Relaxed crystal structures

DyRh4B4 (P42/nmc), relaxed in r2SCAN:
{"group": "P4_2/nmc", "origin": 2, "cell": {"a": 5.304, "c": 7.409}, "sites": [["Dy", "2a", 0.75, 0.25, 0.75], ["Rh", "8g", 0.25, 0.5016, 0.6045], ["B", "8g", 0.25, 0.0801, 0.9]]}

NdRh4B4 (P42/nmc), relaxed in r2SCAN:
{"group": "P4_2/nmc", "origin": 2, "cell": {"a": 5.343, "c": 7.501}, "sites": [["Nd", "2a", 0.75, 0.25, 0.75], ["Rh", "8g", 0.25, 0.5019, 0.6071], ["B", "8g", 0.25, 0.0806, 0.9029]]}

NdIr4B4 (P42/n), relaxed in r2SCAN:
{"group": "P4_2/n", "origin": 2, "cell": {"a": 7.668, "c": 3.962}, "sites": [["Nd", "2b", 0.25, 0.25, 0.75], ["Ir", "8g", 0.5903, 0.1408, 0.1416], ["B", "8g", 0.5289, 0.4079, 0.1428]]}

DyCo4B4 (P42/nmc), relaxed in r2SCAN:
{"group": "P4_2/nmc", "origin": 2, "cell": {"a": 4.988, "c": 6.921}, "sites": [["Dy", "2a", 0.75, 0.25, 0.75], ["Co", "8g", 0.25, 0.5045, 0.6155], ["B", "8g", 0.25, 0.0744, 0.91]]}

NdRh4Ga4 (P4/nmm), relaxed in r2SCAN:
{"group": "P4/nmm", "origin": 2, "cell": {"a": 4.174, "c": 16.7}, "sites": [["Nd", "2c", 0.25, 0.25, 0.7588], ["Rh", "4f", 0.75, 0.25, 0.0911], ["Rh", "2c", 0.25, 0.25, 0.3253], ["Rh", "2c", 0.25, 0.25, 0.5023], ["Ga", "2c", 0.25, 0.25, 0.9949], ["Ga", "2c", 0.25, 0.25, 0.1761], ["Ga", "4f", 0.75, 0.25, 0.4059]]}

LaRh4In4 (P4/nmm), relaxed in r2SCAN:
{"group": "P4/nmm", "origin": 2, "cell": {"a": 4.454, "c": 17.726}, "sites": [["La", "2c", 0.25, 0.25, 0.7627], ["Rh", "4f", 0.75, 0.25, 0.0922], ["Rh", "2c", 0.25, 0.25, 0.3238], ["Rh", "2c", 0.25, 0.25, 0.4997], ["In", "2c", 0.25, 0.25, 0.995], ["In", "2c", 0.25, 0.25, 0.1762], ["In", "4f", 0.75, 0.25, 0.4056]]}

ScRh4In4 (R-3m), relaxed in r2SCAN:
{"group": "R-3m", "cell": {"a": 4.501, "c": 27.621}, "sites": [["Sc", "3a", 0, 0, 0], ["Rh", "6c", 0, 0, 0.0981], ["Rh", "6c", 0, 0, 0.2989], ["In", "6c", 0, 0, 0.1976], ["In", "6c", 0, 0, 0.4006]]}

ScRh4Tl4 (R-3m), relaxed in r2SCAN:
{"group": "R-3m", "cell": {"a": 4.576, "c": 28.251}, "sites": [["Sc", "3a", 0, 0, 0], ["Rh", "6c", 0, 0, 0.096], ["Rh", "6c", 0, 0, 0.299], ["Tl", "6c", 0, 0, 0.1973], ["Tl", "6c", 0, 0, 0.3987]]}

YRh4In4 (R-3m), relaxed in r2SCAN:
{"group": "R-3m", "cell": {"a": 4.561, "c": 28.09}, "sites": [["Y", "3a", 0, 0, 0], ["Rh", "6c", 0, 0, 0.1005], ["Rh", "6c", 0, 0, 0.2953], ["In", "6c", 0, 0, 0.1972], ["In", "6c", 0, 0, 0.4026]]}

ScIr4In4 (R-3m), relaxed in r2SCAN:
{"group": "R-3m", "cell": {"a": 4.525, "c": 27.674}, "sites": [["Sc", "3a", 0, 0, 0], ["Ir", "6c", 0, 0, 0.098], ["Ir", "6c", 0, 0, 0.2993], ["In", "6c", 0, 0, 0.1972], ["In", "6c", 0, 0, 0.4016]]}

ScIr4In4 (R-3m), relaxed in r2SCAN:
{"group": "R-3m", "cell": {"a": 4.53, "c": 55.322}, "sites": [["Sc", "6c", 0, 0, 0.0503], ["Ir", "3a", 0, 0, 0], ["Ir", "3b", 0, 0, 0.5], ["Ir", "6c", 0, 0, 0.0993], ["Ir", "6c", 0, 0, 0.3001], ["Ir", "6c", 0, 0, 0.4006], ["In", "6c", 0, 0, 0.1497], ["In", "6c", 0, 0, 0.2486], ["In", "6c", 0, 0, 0.3508], ["In", "6c", 0, 0, 0.4512]]}

ScIr4In4 (R-3m), relaxed in LDA:
{"group": "R-3m", "cell": {"a": 4.47, "c": 54.616}, "sites": [["Sc", "6c", 0, 0, 0.0503], ["Ir", "3a", 0, 0, 0], ["Ir", "3b", 0, 0, 0.5], ["Ir", "6c", 0, 0, 0.0992], ["Ir", "6c", 0, 0, 0.3002], ["Ir", "6c", 0, 0, 0.4007], ["In", "6c", 0, 0, 0.1496], ["In", "6c", 0, 0, 0.2486], ["In", "6c", 0, 0, 0.3509], ["In", "6c", 0, 0, 0.4513]]}

ScIr4In4 (P-3m1), relaxed in r2SCAN:
{"group": "P-3m1", "cell": {"a": 4.529, "c": 27.68}, "sites": [["Sc", "1a", 0, 0, 0], ["Sc", "2c", 0, 0, 0.2016], ["Ir", "2d", "1/3", "2/3", 0.0341], ["Ir", "2c", 0, 0, 0.1001], ["Ir", "2d", "1/3", "2/3", 0.8329], ["Ir", "2d", "1/3", "2/3", 0.2349], ["Ir", "2c", 0, 0, 0.2995], ["Ir", "2d", "1/3", "2/3", 0.4349], ["In", "2d", "1/3", "2/3", 0.934], ["In", "2d", "1/3", "2/3", 0.1359], ["In", "2d", "1/3", "2/3", 0.7296], ["In", "2d", "1/3", "2/3", 0.3369], ["In", "2c", 0, 0, 0.3998], ["In", "2d", "1/3", "2/3", 0.5338]]}

ScIr4In4 (I-4m2), relaxed in r2SCAN:
{"group": "I-4m2", "cell": {"a": 4.457, "c": 32.894}, "sites": [["Sc", "4e", 0, 0, 0.1993], ["Ir", "4f", 0, 0.5, 0.0503], ["Ir", "4f", 0, 0.5, 0.1485], ["Ir", "4f", 0, 0.5, 0.6486], ["Ir", "2c", 0, 0.5, 0.25], ["Ir", "2d", 0, 0.5, 0.75], ["In", "2a", 0, 0, 0], ["In", "2b", 0, 0, 0.5], ["In", "4e", 0, 0, 0.0973], ["In", "4e", 0, 0, 0.4031], ["In", "4e", 0, 0, 0.3004]]}
